Relaxed structures: Im-3m W(100) on Pm-3m ScPd3(100)

8 cells of W(100) on 5 of ScPd3(100), with [011] along [012]; the film is strained by −0.8% and −0.8% in the plane and +0.6% along its normal. The learned potential PET-MAD placed the film on the substrate, for up to three pairs of terminations. DFT then relaxed up to 6 Å on each side of the interface, with the rest of the substrate held and the rest of the film rigid, and the same atoms of each slab alone.

The interface (Pd45Sc15W64), relaxed in r2SCAN+rVV10:
124
Lattice="3.9657 7.9315 0 -7.9315 3.9657 0 0 0 36" pbc="T T F"
Sc 0 0 6.546
Sc -3.965 3.966 6.546
Sc 0 3.966 6.546
Sc -3.965 7.931 6.546
Sc 0 7.931 6.546
Pd -1.988 1.98 6.551
Pd -5.954 5.946 6.551
Pd -1.988 5.946 6.551
Pd 1.978 5.946 6.551
Pd -1.988 9.912 6.551
Pd -0.002 1.98 8.467
Pd -5.949 3.965 8.467
Pd -1.983 3.965 8.467
Pd 1.983 3.965 8.467
Pd -3.967 5.946 8.467
Pd -0.001 5.946 8.467
Pd -1.983 7.931 8.467
Pd 1.982 7.931 8.467
Pd -3.967 9.912 8.467
Pd -0.001 9.912 8.467
Pd -1.984 1.984 10.459
Sc -3.966 3.964 10.481
Sc 0 3.964 10.481
Pd -5.949 5.95 10.459
Pd -1.983 5.95 10.459
Pd 1.982 5.95 10.459
Sc -3.966 7.93 10.481
Sc 0 7.93 10.481
Sc 3.966 7.93 10.481
Pd -1.984 9.915 10.459
Pd 0 1.984 12.404
Pd 0.002 5.94 12.447
Pd -5.939 7.934 12.448
Pd -1.983 7.933 12.404
Pd 1.973 7.93 12.449
Pd -3.968 9.925 12.449
Pd -3.953 1.979 12.453
Pd -5.952 3.954 12.453
Pd -1.979 3.979 12.454
Pd -3.978 5.952 12.454
Sc -3.967 3.966 14.344
Sc -0.014 0.058 14.367
Pd -1.897 1.986 14.429
Sc 0.018 3.914 14.37
Pd -6.033 5.948 14.43
Pd 1.98 5.948 14.425
Pd -1.982 6.036 14.428
Sc -3.91 7.948 14.368
Sc -0.054 7.916 14.369
Pd -1.978 9.832 14.431
Pd -3.861 2.017 16.324
Pd -5.915 3.867 16.327
Pd -2.017 4.068 16.316
Pd -4.063 5.916 16.321
Pd 1.855 7.931 16.349
Pd -3.968 10.048 16.346
Pd 0 5.819 16.361
Pd -5.814 7.934 16.355
Pd 0 1.993 16.865
Pd -1.983 7.944 16.863
W -2.145 2.862 18.506
W 0.906 4.079 18.53
W -5.772 5.113 18.501
W -2.831 5.798 18.502
W 0.113 7.065 18.522
W 3.075 7.845 18.523
W -4.049 8.855 18.53
W -1.122 10.103 18.503
W 0.006 2.003 19.975
W -1.974 7.95 19.975
W -3.958 3.987 20.087
W -0.972 4.968 20.077
W 1.989 5.969 20.087
W -4.939 6.973 20.076
W 0.99 8.934 20.08
W -2.979 10.936 20.078
W -1.974 2.982 21.672
W 0.994 3.983 21.681
W -5.942 4.994 21.67
W -2.952 5.971 21.67
W 0.004 6.967 21.68
W 2.987 7.956 21.681
W -3.955 8.939 21.681
W -0.999 9.935 21.671
W 0.008 2.004 23.231
W -0.984 4.976 23.243
W 1.99 5.97 23.244
W -4.947 6.961 23.242
W -1.975 7.953 23.231
W 0.996 8.944 23.243
W -2.967 10.93 23.243
W -3.958 3.988 23.251
W -1.975 2.996 24.847
W 0.999 3.987 24.847
W -5.941 4.979 24.847
W -2.967 5.97 24.847
W 0.007 6.962 24.847
W 2.982 7.953 24.847
W -3.958 8.945 24.847
W -0.984 9.936 24.847
W 0.008 2.005 26.402
W -3.958 3.988 26.402
W -0.983 4.979 26.402
W 1.991 5.971 26.402
W -4.949 6.962 26.402
W -1.975 7.954 26.402
W 1 8.945 26.402
W -2.966 10.928 26.402
W -1.972 2.998 28.056
W 1.002 3.989 28.056
W -5.938 4.981 28.056
W -2.963 5.972 28.056
W 0.011 6.963 28.056
W 2.985 7.955 28.056
W -3.955 8.946 28.056
W -0.981 9.938 28.056
W 0.014 2.003 29.47
W -3.951 3.986 29.47
W -0.977 4.978 29.47
W 1.997 5.969 29.47
W -4.943 6.961 29.47
W -1.969 7.952 29.47
W 1.006 8.944 29.47
W -2.96 10.926 29.47

The strained slab of Im-3m W(100) alone (W64), relaxed in r2SCAN+rVV10:
64
Lattice="3.9657 7.9315 0 -7.9315 3.9657 0 0 0 24" pbc="T T F"
W -2.219 3.126 6.527
W 1.243 3.873 6.527
W -6.185 5.109 6.527
W -2.723 5.856 6.527
W -0.235 7.094 6.527
W 3.224 7.837 6.527
W -4.201 9.076 6.527
W -0.741 9.821 6.527
W -0.023 2.028 8.042
W -3.989 4.011 8.042
W -0.953 4.971 8.041
W 1.96 5.993 8.042
W -4.919 6.954 8.041
W -2.006 7.976 8.042
W 1.03 8.937 8.042
W -2.936 10.92 8.042
W -1.986 3.01 9.65
W 1.011 3.989 9.65
W -5.952 4.993 9.65
W -2.955 5.972 9.65
W -0.004 6.975 9.65
W 2.994 7.955 9.65
W -3.969 8.958 9.65
W -0.972 9.938 9.65
W 0.007 2.013 11.219
W -3.959 3.996 11.219
W -0.982 4.986 11.219
W 1.99 5.979 11.219
W -4.948 6.969 11.219
W -1.976 7.962 11.219
W 1.001 8.952 11.219
W -2.965 10.935 11.219
W -1.975 3.004 12.826
W 0.999 3.995 12.826
W -5.941 4.987 12.826
W -2.966 5.978 12.826
W 0.008 6.97 12.826
W 2.982 7.961 12.826
W -3.958 8.953 12.826
W -0.983 9.944 12.826
W 0.009 2.013 14.381
W -3.957 3.996 14.381
W -0.983 4.987 14.381
W 1.991 5.979 14.381
W -4.949 6.97 14.381
W -1.974 7.962 14.381
W 1 8.953 14.381
W -2.966 10.936 14.381
W -1.972 3.006 16.035
W 1.003 3.997 16.035
W -5.937 4.988 16.035
W -2.963 5.98 16.035
W 0.011 6.971 16.035
W 2.986 7.963 16.035
W -3.954 8.954 16.035
W -0.98 9.946 16.035
W 0.015 2.011 17.449
W -3.951 3.994 17.449
W -0.977 4.986 17.449
W 1.998 5.977 17.449
W -4.942 6.968 17.449
W -1.968 7.96 17.449
W 1.006 8.951 17.449
W -2.959 10.934 17.449

The interface (Pd45Sc15W64), relaxed in r2SCAN+rVV10:
124
Lattice="3.9657 7.9315 0 -7.9315 3.9657 0 0 0 38.4" pbc="T T F"
Pd -3.967 1.983 7.671
Pd -0.001 1.983 7.671
Pd -5.951 3.967 7.671
Pd -1.985 3.967 7.671
Pd 1.98 3.967 7.671
Pd -3.967 5.949 7.671
Pd -0.001 5.949 7.671
Pd -1.985 7.932 7.671
Pd 1.98 7.932 7.671
Pd -3.967 9.915 7.671
Sc 0 0.001 9.527
Sc -3.965 3.966 9.527
Sc 0 3.967 9.527
Sc -3.965 7.932 9.527
Sc 0 7.932 9.527
Pd -1.984 1.985 9.6
Pd -5.95 5.95 9.6
Pd -1.984 5.95 9.6
Pd 1.982 5.95 9.6
Pd -1.984 9.916 9.6
Pd -3.966 1.983 11.56
Pd 0 1.983 11.56
Pd -5.95 3.966 11.559
Pd -1.984 3.966 11.559
Pd 1.982 3.966 11.559
Pd -3.966 5.949 11.56
Pd 0 5.949 11.56
Pd -1.984 7.932 11.559
Pd 1.982 7.932 11.559
Pd -3.966 9.915 11.56
Sc -0.001 0.015 13.477
Pd -1.991 1.985 13.537
Sc -3.953 3.966 13.477
Sc -0.002 3.966 13.459
Pd -5.951 5.943 13.537
Pd 1.988 5.948 13.536
Pd -1.983 5.955 13.537
Sc -3.981 7.933 13.478
Sc -0.002 7.918 13.477
Pd -1.984 9.916 13.504
Pd -0.002 2.021 15.515
Pd -5.92 3.923 15.508
Pd -1.949 3.968 15.517
Pd 1.943 3.967 15.514
Pd -3.967 5.947 15.487
Pd -0.001 5.913 15.516
Pd 1.981 7.93 15.487
Pd -2.013 7.976 15.505
Pd -3.925 9.946 15.507
Pd -0.046 9.887 15.507
Sc -3.858 3.893 17.343
Sc -7.861 4.079 17.334
Sc -0.071 7.826 17.334
Sc -4.076 7.999 17.323
Pd -2.044 1.929 17.439
Pd -5.896 5.891 17.443
Pd -2.039 6.011 17.445
Pd 2.042 6.003 17.449
Sc -0.007 3.972 17.661
Pd -1.992 9.916 17.804
W -5.311 4.14 19.737
W -2.668 7.789 19.739
W 0.142 9.262 19.739
W -4.147 10.581 19.736
W -1.028 1.829 19.793
W -2.158 4.991 19.798
W 0.985 6.12 19.793
W -5.795 6.946 19.787
W -0.021 3.978 21.214
W -3.987 5.962 21.332
W 1.963 7.943 21.331
W -2.002 9.929 21.266
W -2.998 3.033 21.356
W -7.005 4.968 21.358
W -0.968 6.957 21.359
W -4.974 8.892 21.363
W -1.01 2.007 22.949
W -5.004 3.985 22.926
W -5.98 6.955 22.95
W -2.968 7.939 22.928
W -0.015 8.963 22.926
W -3.992 10.893 22.927
W -1.994 4.968 22.951
W 0.968 5.952 22.951
W -2.996 2.994 24.508
W -0.021 3.979 24.493
W -6.967 4.97 24.508
W -3.987 5.962 24.498
W -1.006 6.954 24.509
W 1.962 7.945 24.498
W -4.978 8.93 24.509
W -2.003 9.928 24.496
W -1.013 1.997 26.11
W -4.978 3.979 26.11
W -2.004 4.971 26.11
W 0.97 5.962 26.11
W -5.97 6.954 26.11
W -2.995 7.945 26.11
W -0.021 8.937 26.11
W -3.987 10.919 26.11
W -2.995 2.989 27.665
W -0.021 3.98 27.665
W -6.961 4.971 27.665
W -3.986 5.963 27.665
W -1.012 6.954 27.665
W 1.962 7.946 27.665
W -4.978 8.937 27.665
W -2.003 9.929 27.665
W -1.009 1.998 29.319
W -4.975 3.981 29.319
W -2.001 4.973 29.319
W 0.974 5.964 29.319
W -5.966 6.955 29.319
W -2.992 7.947 29.319
W -0.018 8.938 29.319
W -3.984 10.921 29.319
W -2.989 2.987 30.733
W -0.014 3.978 30.733
W -6.954 4.97 30.733
W -3.98 5.961 30.733
W -1.006 6.953 30.733
W 1.969 7.944 30.733
W -4.971 8.935 30.733
W -1.997 9.927 30.733
